Relaxed surfaces of ErMn2Ge2 (I4/mmm)

Miller indices refer to the conventional cell with roughly a = 4.0 Å, c = 10.8 Å. A slab's termination, or an adsorbate's site, needn't be the most stable one. Unless it was free, the lattice is the bulk crystal's, which may come from another functional.

A (001) slab (2 Er, 4 Ge and 4 Mn atoms), relaxed in RPBE with the first 6 atoms held:
10
Lattice="4.0781 0 0 0 4.0781 0 0 0 24.7665" pbc="T T F"
Er 0 0 6.853
Ge 2.039 2.039 7.443
Mn 2.039 0 9.078
Mn 0 2.039 9.078
Ge 0 0 10.501
Er 2.039 2.039 11.765
Ge 0 0 13.016
Mn 2.039 0 14.393
Mn 0 2.039 14.393
Ge 2.039 2.039 15.752

A (001) slab with H added as an adsorbate (4 Er, 8 Ge, 1 H and 8 Mn atoms, net moment 0.4 μB), relaxed in RPBE with the first 12 atoms held:
21
Lattice="4.0781 4.0781 0 -4.0781 4.0781 0 0 0 24.7665" pbc="T T F"
Ge -2.039 2.039 6.504
Ge 2.039 2.039 6.504
Mn 0 2.039 7.862
Mn -2.039 4.078 7.862
Mn 2.039 4.078 7.862
Mn 0 6.117 7.862
Ge 0 0 9.237
Ge 0 4.078 9.237
Er -2.039 2.039 10.501
Er 2.039 2.039 10.501
Ge 0 0 11.765
Ge 0 4.078 11.765
Mn 0 2.039 13.204
Mn -2.039 4.078 13.232
Mn 2.039 4.078 13.157
Mn 0 6.117 13.204
Ge 2.039 2.167 14.796
Ge 2.039 5.989 14.796
Er -3.852 4.078 15.607
Er -0.226 4.078 15.607
H -2.039 4.078 16.852

A (001) slab with H added as an adsorbate (4 Er, 8 Ge, 1 H and 8 Mn atoms), relaxed in RPBE with the first 12 atoms held:
21
Lattice="4.0781 4.0781 0 -4.0781 4.0781 0 0 0 24.7665" pbc="T T F"
Er 0 0 6.853
Er 0 4.078 6.853
Ge -2.039 2.039 7.443
Ge 2.039 2.039 7.443
Mn 0 2.039 9.078
Mn -2.039 4.078 9.078
Mn 2.039 4.078 9.078
Mn 0 6.117 9.078
Ge 0 0 10.501
Ge 0 4.078 10.501
Er -2.039 2.039 11.765
Er 2.039 2.039 11.765
Ge 0 0 13.019
Ge 0 4.078 13.019
Mn 0.041 2.039 14.423
Mn 2.039 4.037 14.423
Mn -2.039 4.119 14.423
Mn -0.041 6.117 14.423
Ge -2.039 2.039 15.754
Ge 2.039 2.039 15.933
H 2.039 2.039 17.486

A (001) slab with N added as an adsorbate (4 Er, 8 Ge, 8 Mn and 1 N atoms, net moment 0.5 μB), relaxed in RPBE with the first 12 atoms held:
21
Lattice="4.0781 4.0781 0 -4.0781 4.0781 0 0 0 24.7665" pbc="T T F"
Ge -2.039 2.039 6.504
Ge 2.039 2.039 6.504
Mn 0 2.039 7.862
Mn -2.039 4.078 7.862
Mn 2.039 4.078 7.862
Mn 0 6.117 7.862
Ge 0 0 9.237
Ge 0 4.078 9.237
Er -2.039 2.039 10.501
Er 2.039 2.039 10.501
Ge 0 0 11.765
Ge 0 4.078 11.765
Mn -0.073 2.039 13.124
Mn -2.035 4.008 13.205
Mn 2.043 4.148 13.205
Mn 0.114 6.117 13.205
Ge -1.961 6.117 14.569
Ge 2.022 6.117 14.905
Er 0.181 0.253 15.667
Er 0.181 3.825 15.667
N 1.212 2.039 16.356

A (001) slab (4 Er, 8 Ge and 8 Mn atoms), relaxed in RPBE with the first 12 atoms held:
20
Lattice="4.0781 4.0781 0 -4.0781 4.0781 0 0 0 24.7665" pbc="T T F"
Ge -2.039 2.039 6.504
Ge 2.039 2.039 6.504
Mn 0 2.039 7.862
Mn -2.039 4.078 7.862
Mn 2.039 4.078 7.862
Mn 0 6.117 7.862
Ge 0 0 9.237
Ge 0 4.078 9.237
Er -2.039 2.039 10.501
Er 2.039 2.039 10.501
Ge 0 0 11.765
Ge 0 4.078 11.765
Mn 0.001 2.039 13.197
Mn -2.038 4.076 13.197
Mn 2.04 4.08 13.197
Mn 0.003 6.117 13.197
Ge -2.037 2.039 14.835
Ge -2.037 6.117 14.83
Er -4.077 4.078 15.418
Er 0.001 4.078 15.418
